Relaxed surfaces of KBaInP2 (Pbcm)

Miller indices refer to the conventional cell with roughly a = 13.3 Å, b = 6.7 Å, c = 6.7 Å. A slab's termination, or an adsorbate's site, needn't be the most stable one. Unless it was free, the lattice is the bulk crystal's, which may come from another functional.

A (011) slab (12 Ba, 12 In, 12 K and 24 P atoms), relaxed in r2SCAN+rVV10:
60
Lattice="9.6319 0 0 0 13.2441 0 0 0 28.6377" pbc="T T F"
P 0.678 4.818 7.861
K 0.555 8.065 8.004
In 8.013 4.509 8.113
Ba 5.414 1.476 8.166
P 5.457 11.622 8.283
P 5.638 4.81 8.363
In 3.236 10.657 8.393
K 5.913 8.258 8.67
Ba 0.972 1.837 8.767
P 1.043 11.784 8.806
K 2.9 5.497 10.136
P 3.156 8.799 10.227
Ba 7.831 11.839 10.176
P 7.842 1.896 10.367
In 5.849 3.635 10.638
P 3.616 2.014 10.79
In 0.998 10.002 10.755
P 8.414 8.711 10.873
K 8.653 5.506 11.349
Ba 3.804 12.001 11.396
K 5.437 8.011 12.64
Ba 0.711 1.471 12.737
P 5.728 4.766 12.894
In 3.522 3.508 13.01
P 0.922 11.418 13.024
In 8.31 9.902 13.107
Ba 6.347 1.543 13.33
P 1.32 4.678 13.361
K 1.56 7.949 13.487
P 6.225 11.513 13.591
P 3.407 1.731 15.047
K 8.072 5.295 15.151
P 8.312 8.566 15.277
Ba 3.285 11.701 15.308
In 1.322 3.342 15.531
P 8.71 1.826 15.613
In 6.11 9.736 15.628
P 3.904 8.478 15.744
Ba 8.921 11.773 15.901
K 4.195 5.233 15.998
Ba 5.828 1.243 17.241
K 0.979 7.738 17.289
P 1.218 4.533 17.765
P 6.016 11.23 17.848
In 8.634 3.242 17.882
In 3.783 9.609 18
P 1.79 11.348 18.271
P 6.476 4.446 18.411
Ba 1.801 1.405 18.461
K 6.731 7.748 18.501
P 8.589 1.46 19.832
Ba 8.66 11.407 19.871
K 3.719 4.987 19.968
In 6.396 2.587 20.244
P 3.994 8.434 20.274
P 4.175 1.622 20.355
In 1.619 8.735 20.525
Ba 4.218 11.768 20.472
K 9.077 5.179 20.633
P 8.954 8.426 20.777

A (121) slab (16 Ba, 16 In, 16 K and 32 P atoms), relaxed in r2SCAN+rVV10 with the first 38 atoms held:
80
Lattice="14.8027 0 0 -5.9059 13.7488 0 0 0 26.7697" pbc="T T F"
P 9.501 10.838 11.028
In 4.529 1.443 11.147
In 8.797 8.24 11.102
Ba 12.749 3.996 11.263
K 2.567 10.921 11.346
Ba 14.225 0.226 11.824
P 0.872 5.347 11.848
K 4.043 7.198 11.828
P 5.48 12.334 11.814
K 7.807 5.029 11.928
P 10.977 6.88 11.908
Ba -2.375 12.001 11.932
P 0.463 13.642 11.942
K 9.283 1.306 12.41
Ba -0.899 8.231 12.493
In 7.321 10.785 12.609
P 2.349 1.389 12.728
In 3.052 3.988 12.654
P 6.957 8.288 12.842
P 1.94 9.029 13.927
P 12.454 2.179 14.042
In 5.844 13.33 14.115
In 1.576 6.533 14.161
Ba 9.796 9.086 14.276
K 5.52 2.262 14.36
P 8.433 3.676 14.828
Ba 11.272 5.317 14.838
K 1.09 12.289 14.842
Ba 0.577 3.342 14.946
K 4.854 10.119 14.942
P -2.081 10.437 14.861
P 8.024 11.97 14.922
P 3.416 4.983 14.956
K 6.33 6.397 15.423
Ba -3.852 13.321 15.507
In 10.274 2.126 15.622
P -0.604 6.479 15.741
In 0.099 9.078 15.668
P 1.979 12.637 7.966
In 12.263 3.167 8.116
In 1.978 10.229 8.228
P -2.184 5.654 8.258
K 5.58 6.066 8.261
Ba -4.948 12.716 8.312
P 3.437 8.331 8.674
K 7.067 1.909 8.776
P 8.511 7.326 8.755
P 13.958 1.443 8.863
K 4.9 13.718 8.894
Ba -3.307 8.592 9.01
P 3.652 0.168 9.052
Ba 0.683 7.059 9.057
In 10.192 5.52 9.315
P 10.08 3.007 9.511
K 6.192 9.793 9.464
In -0.02 12.528 9.502
Ba 1.96 2.922 9.574
P -0.447 9.911 9.743
P 4.813 3.962 10.774
P 4.084 13.356 15.996
P 9.343 7.407 17.027
Ba 12.842 0.647 17.196
P 4.723 0.562 17.258
In 8.917 4.789 17.268
K 2.704 7.525 17.306
In -1.295 11.798 17.455
P 11.151 3.401 17.718
Ba 8.214 10.258 17.712
Ba -2.599 8.726 17.76
P 0.845 2.126 17.907
K 3.996 3.599 17.876
K 7.735 1.659 17.994
P 0.386 9.991 18.014
P 5.46 8.986 18.095
Ba -0.958 4.601 18.457
In 6.919 7.089 18.542
K 3.316 11.251 18.509
P -3.722 11.663 18.512
In 2.539 0.402 18.654
P 6.918 4.68 18.803

A (111) slab (12 Ba, 12 In, 12 K and 24 P atoms), relaxed in r2SCAN+rVV10 with the first 26 atoms held:
60
Lattice="9.6319 0 0 4.5382 14.0899 0 0 0 29.9768" pbc="T T F"
P 3.669 2.837 12.448
K 6.106 9.337 12.419
In 12.897 11.293 12.694
In 5.812 4.437 12.763
K 2.97 6.393 13.038
P 5.408 12.893 13.009
P 10.754 12.723 13.479
K 8.653 6.114 13.807
Ba 0.735 1.921 14.006
P 3.201 9.38 14.354
Ba 6.35 1.664 14.715
P 8.422 9.25 14.713
In 3.543 3.617 15.023
In 10.628 10.473 14.954
P 5.748 4.84 15.264
Ba 7.82 12.426 15.262
P 10.969 4.71 15.622
Ba 13.435 12.169 15.971
K 5.517 7.976 16.17
P 3.417 1.367 16.497
K 11.2 7.697 16.939
P 8.762 1.197 16.967
In 8.359 9.652 17.214
In 1.273 2.797 17.282
P 10.502 11.253 17.529
K 8.064 4.753 17.557
K 10.561 11.467 8.003
In 7.753 13.537 8.392
P 5.446 0.437 8.719
P 1.03 0.37 9.174
K 3.562 7.864 9.3
P 7.757 11.202 9.531
Ba 5.392 3.297 9.678
In 5.483 12.028 10.149
P 12.878 10.852 10.214
Ba 1.145 3.317 10.354
P 10.469 6.446 10.397
In 8.183 5.748 10.591
Ba 12.412 14.075 10.623
P 5.821 6.33 11.019
K 9.985 9.592 11.467
Ba 8.27 13.711 11.651
P 7.944 3.155 11.794
P 6.227 10.935 18.182
Ba 5.9 0.379 18.326
K 4.185 4.498 18.51
P 8.349 7.759 18.957
Ba 1.758 0.015 19.354
In 5.987 8.341 19.386
P 3.701 7.644 19.58
Ba 13.025 10.772 19.623
In 8.687 2.062 19.828
P 1.292 3.237 19.763
Ba 8.778 10.793 20.298
P 6.413 2.888 20.446
K 10.608 6.226 20.677
P 13.141 13.72 20.803
P 8.724 13.653 21.258
In 6.417 0.552 21.584
K 3.609 2.623 21.973

A (021) slab (16 Ba, 16 In, 16 K and 32 P atoms), relaxed in r2SCAN+rVV10 with the first 32 atoms held:
80
Lattice="13.2441 0 0 0 14.9636 0 0 0 27.6118" pbc="T T F"
In 3.412 2.459 11.447
In 9.833 9.941 11.447
Ba 11.774 0.436 11.735
Ba 1.471 7.918 11.735
P 1.8 0.349 11.899
P 11.444 7.831 11.899
P 8.601 0.049 12.466
P 4.643 7.53 12.466
K 7.9 7.382 12.747
K 5.344 14.864 12.747
In 3.412 5.38 12.994
In 9.833 12.862 12.994
K 7.9 3.379 13.241
K 5.344 10.861 13.241
P 4.643 3.23 13.522
P 8.601 10.712 13.522
P 11.444 2.93 14.09
P 1.8 10.411 14.09
Ba 1.471 2.843 14.253
Ba 11.774 10.325 14.253
In 9.833 0.82 14.542
In 3.412 8.302 14.542
Ba 11.774 6.278 14.83
Ba 1.471 13.76 14.83
P 1.8 6.192 14.993
P 11.444 13.674 14.993
P 8.601 5.891 15.561
P 4.643 13.373 15.561
K 5.344 5.742 15.842
K 7.9 13.224 15.842
In 9.833 3.741 16.089
In 3.412 11.223 16.089
Ba 1.524 6.119 8.007
Ba 11.72 13.601 8.007
P 11.722 6.066 8.199
P 1.522 13.548 8.199
In 10.511 3.869 8.462
In 2.733 11.351 8.462
P 11.352 1.549 8.696
P 1.892 9.031 8.696
Ba 1.333 1.812 8.866
Ba 11.912 9.293 8.866
P 4.581 1.662 9.326
P 8.663 9.144 9.326
K 7.948 1.547 9.613
K 5.296 9.028 9.613
In 9.708 6.891 9.744
In 3.536 14.373 9.744
P 8.784 4.588 10.214
P 4.46 12.069 10.214
K 5.526 4.824 10.27
K 7.719 12.305 10.27
P 1.913 4.607 10.803
P 11.331 12.089 10.803
Ba 11.927 4.713 11.421
Ba 1.317 12.195 11.421
K 5.438 1.538 16.197
K 7.806 9.019 16.197
P 8.715 1.524 16.715
P 4.53 9.006 16.715
P 1.929 1.466 17.077
P 11.315 8.948 17.077
Ba 11.965 1.469 17.276
Ba 1.28 8.951 17.276
In 10.047 6.695 17.748
In 3.197 14.177 17.748
Ba 1.624 4.534 17.843
P 11.594 4.58 17.793
Ba 11.62 12.016 17.843
P 1.65 12.062 17.793
P 4.539 4.469 18.828
P 8.705 11.951 18.828
K 7.808 4.268 18.875
K 5.436 11.75 18.875
In 3.945 2.146 19.096
In 9.299 9.627 19.096
K 5.388 7.391 19.555
P 8.559 7.392 19.649
P 4.685 14.874 19.649
K 7.856 14.873 19.555

A (012) slab (16 Ba, 16 In, 16 K and 32 P atoms), relaxed in r2SCAN+rVV10 with the first 32 atoms held:
80
Lattice="13.2441 0 0 0 15.4907 0 0 0 27.9955" pbc="T T F"
In 9.833 1.584 11.756
In 9.833 9.329 11.756
K 7.9 4.411 12.249
P 1.8 11.947 12.348
Ba 11.774 12.115 12.269
P 4.643 4.124 12.384
P 8.601 11.367 12.622
Ba 1.471 3.376 12.737
P 11.444 3.543 12.658
K 5.344 11.079 12.757
In 3.412 6.162 13.25
In 3.412 13.907 13.25
K 5.344 1.244 13.743
P 11.444 8.78 13.842
Ba 1.471 8.948 13.763
P 8.601 0.957 13.879
P 4.643 8.199 14.116
Ba 11.774 0.209 14.232
P 1.8 0.376 14.153
K 7.9 7.912 14.252
In 9.833 2.995 14.745
In 9.833 10.74 14.745
K 7.9 13.568 15.238
P 1.8 5.613 15.337
Ba 11.774 5.78 15.258
P 4.643 13.28 15.374
P 8.601 5.032 15.611
P 11.444 12.7 15.648
K 5.344 4.745 15.747
Ba 1.471 12.532 15.727
In 3.412 7.573 16.24
In 3.412 15.318 16.24
P 8.887 13.601 7.779
K 8.125 5.329 8.28
In 10.108 8.111 8.487
Ba 11.727 12.802 8.509
In 9.422 0.169 8.766
K 7.759 10.909 9.054
P 4.691 10.31 9.402
P 1.896 2.805 9.469
Ba 11.985 2.769 9.513
Ba 1.72 9.51 9.533
K 5.266 1.814 9.636
P 8.716 2.42 9.561
P 11.566 9.822 9.837
In 3.838 12.475 9.988
In 3.146 4.736 10.293
P 1.18 12.465 10.275
P 8.767 7.249 10.709
P 11.513 15.302 10.781
K 5.501 7.712 10.941
Ba 1.596 15.438 10.862
P 1.869 6.757 11.236
P 4.682 14.549 11.157
K 7.841 14.153 11.324
Ba 11.84 6.696 11.442
Ba 1.404 2.46 16.554
K 5.403 10.494 16.672
P 11.375 2.399 16.759
P 8.562 10.098 16.838
K 7.743 1.444 17.054
Ba 11.648 9.209 17.133
P 1.731 9.345 17.215
P 4.477 1.907 17.286
In 10.098 4.421 17.702
P 12.065 12.182 17.72
In 9.406 12.171 18.007
P 1.678 14.825 18.159
P 4.528 6.736 18.435
K 7.978 7.342 18.359
Ba 1.259 6.387 18.483
P 11.349 6.351 18.526
Ba 11.524 15.137 18.463
P 8.553 14.337 18.594
K 5.486 13.738 18.941
In 3.822 8.987 19.23
In 3.136 1.045 19.508
Ba 1.517 11.845 19.486
K 5.119 3.828 19.716
P 4.357 11.046 20.216

A (121) slab (16 Ba, 16 In, 16 K and 32 P atoms), relaxed in r2SCAN+rVV10 with the first 40 atoms held:
80
Lattice="14.8027 0 0 -5.9059 13.7488 0 0 0 29.6376" pbc="T T F"
P 4.893 0.37 12.348
In 8.797 4.671 12.536
P 9.501 7.27 12.462
In -1.377 11.623 12.581
Ba 12.749 0.428 12.697
K 2.567 7.352 12.78
P 5.48 8.766 13.248
P 0.872 1.779 13.282
P 10.977 3.311 13.342
K 4.043 3.63 13.262
Ba 8.319 10.407 13.258
K 7.807 1.46 13.362
Ba -2.375 8.432 13.366
P 0.463 10.073 13.376
K 3.377 11.487 13.844
Ba -0.899 4.663 13.927
In 7.321 7.216 14.042
In 3.052 0.419 14.088
P -3.557 11.569 14.162
P 6.957 4.72 14.276
P 1.94 5.461 15.361
In 5.844 9.761 15.549
P 6.548 12.36 15.476
In 1.576 2.964 15.595
Ba 9.796 5.518 15.71
K -0.386 12.442 15.794
P 8.433 0.107 16.262
Ba 11.272 1.748 16.272
P -2.081 6.869 16.295
K 1.09 8.72 16.276
P 3.416 1.415 16.39
K 4.854 6.55 16.376
P 8.024 8.402 16.356
Ba -5.328 13.522 16.379
K 6.33 2.828 16.857
Ba -3.852 9.753 16.941
In 0.099 5.509 17.102
In 4.368 12.306 17.056
P -0.604 2.911 17.175
P 4.004 9.81 17.29
Ba -1.082 8.45 8.282
P 1.868 9.105 9.116
In 6.28 13.599 9.545
P 12.495 2.353 9.628
In 1.984 6.674 9.594
K 5.549 2.541 9.848
P 8.416 3.819 10.187
P 3.433 4.859 10.172
K 1.122 12.309 10.19
K 4.976 10.333 10.325
P -1.953 10.417 10.322
Ba 11.268 5.255 10.446
Ba 0.624 3.458 10.479
P 7.887 11.979 10.507
In 10.148 2.084 10.77
K 6.393 6.411 10.763
P -0.517 6.498 10.843
Ba -3.98 12.859 10.957
P 4.066 13.339 10.951
In 0.218 9.11 11.104
In 8.679 1.07 18.533
P -1.075 10.59 18.687
Ba 6.971 11.07 18.681
P 9.414 3.682 18.795
K 2.503 3.769 18.875
In -1.251 8.096 18.867
P -4.896 11.95 19.13
Ba 12.432 4.925 19.192
Ba 8.272 6.723 19.158
P 4.944 13.512 19.315
K -1.985 13.596 19.313
K 1.869 11.621 19.448
P 5.464 5.321 19.466
P 0.481 6.362 19.451
K 3.348 7.639 19.79
In 6.913 3.506 20.044
P 11.205 7.828 20.009
In -3.289 10.33 20.093
P 7.029 1.075 20.521
Ba 9.979 1.73 21.355
